Relaxed crystal structures

LaCr3(BO3)4 (R32), relaxed in r2SCAN+U:
{"group": "R32", "cell": {"a": 9.561, "c": 7.587}, "sites": [["La", "3a", 0, 0, 0], ["Cr", "9d", 0.5567, 0, 0], ["B", "3b", 0, 0, 0.5], ["B", "9e", 0.4405, 0, 0.5], ["O", "9e", 0.586, 0, 0.5], ["O", "9e", 0.8552, 0, 0.5], ["O", "18f", 0.0308, 0.2197, 0.1887]]}

RbNa2CrO4 (I-42m), relaxed in r2SCAN+U:
{"group": "I-42m", "cell": {"a": 5.781, "c": 7.431}, "sites": [["Rb", "2a", 0, 0, 0], ["Na", "4d", 0, 0.5, 0.25], ["Cr", "2b", 0, 0, 0.5], ["O", "8i", 0.1685, 0.1685, 0.3647]]}

RbNa2CrO4 (P21/m), relaxed in r2SCAN+U:
{"group": "P2_1/m", "cell": {"a": 5.902, "b": 5.905, "c": 7.234, "beta": 95.1}, "sites": [["Rb", "2e", 0.23, 0.25, 0.0184], ["Na", "2e", 0.2046, 0.25, 0.5053], ["Na", "2e", 0.7668, 0.25, 0.6994], ["Cr", "2e", 0.776, 0.25, 0.2471], ["O", "2e", 0.564, 0.25, 0.3913], ["O", "2e", 0.7015, 0.25, 0.0156], ["O", "4f", 0.0533, 0.5188, 0.7053]]}

RbNa2VO4 (P21/m), relaxed in r2SCAN+U:
{"group": "P2_1/m", "cell": {"a": 5.927, "b": 5.908, "c": 7.26, "beta": 94.92}, "sites": [["Rb", "2e", 0.2318, 0.25, 0.0184], ["Na", "2e", 0.2063, 0.25, 0.5069], ["Na", "2e", 0.7604, 0.25, 0.7004], ["V", "2e", 0.7801, 0.25, 0.2474], ["O", "2e", 0.5561, 0.25, 0.3834], ["O", "2e", 0.6954, 0.25, 0.0157], ["O", "4f", 0.0507, 0.5177, 0.705]]}

CrSnSbO6 (P42nm), relaxed in r2SCAN+U:
{"group": "P4_2nm", "cell": {"a": 4.654, "c": 9.33}, "sites": [["Cr", "2a", 0, 0, 0], ["Sn", "2a", 0, 0, 0.3326], ["Sb", "2a", 0, 0, 0.666], ["O", "4c", 0.197, 0.197, 0.5044], ["O", "4c", 0.1973, 0.1973, 0.1627], ["O", "4c", 0.1884, 0.1884, 0.8322]]}

CrZrSbO6 (P42nm), relaxed in r2SCAN+U:
{"group": "P4_2nm", "cell": {"a": 4.709, "c": 9.357}, "sites": [["Cr", "2a", 0, 0, 0], ["Zr", "2a", 0, 0, 0.3304], ["Sb", "2a", 0, 0, 0.6658], ["O", "4c", 0.1981, 0.1981, 0.5068], ["O", "4c", 0.2007, 0.2007, 0.1618], ["O", "4c", 0.186, 0.186, 0.832]]}
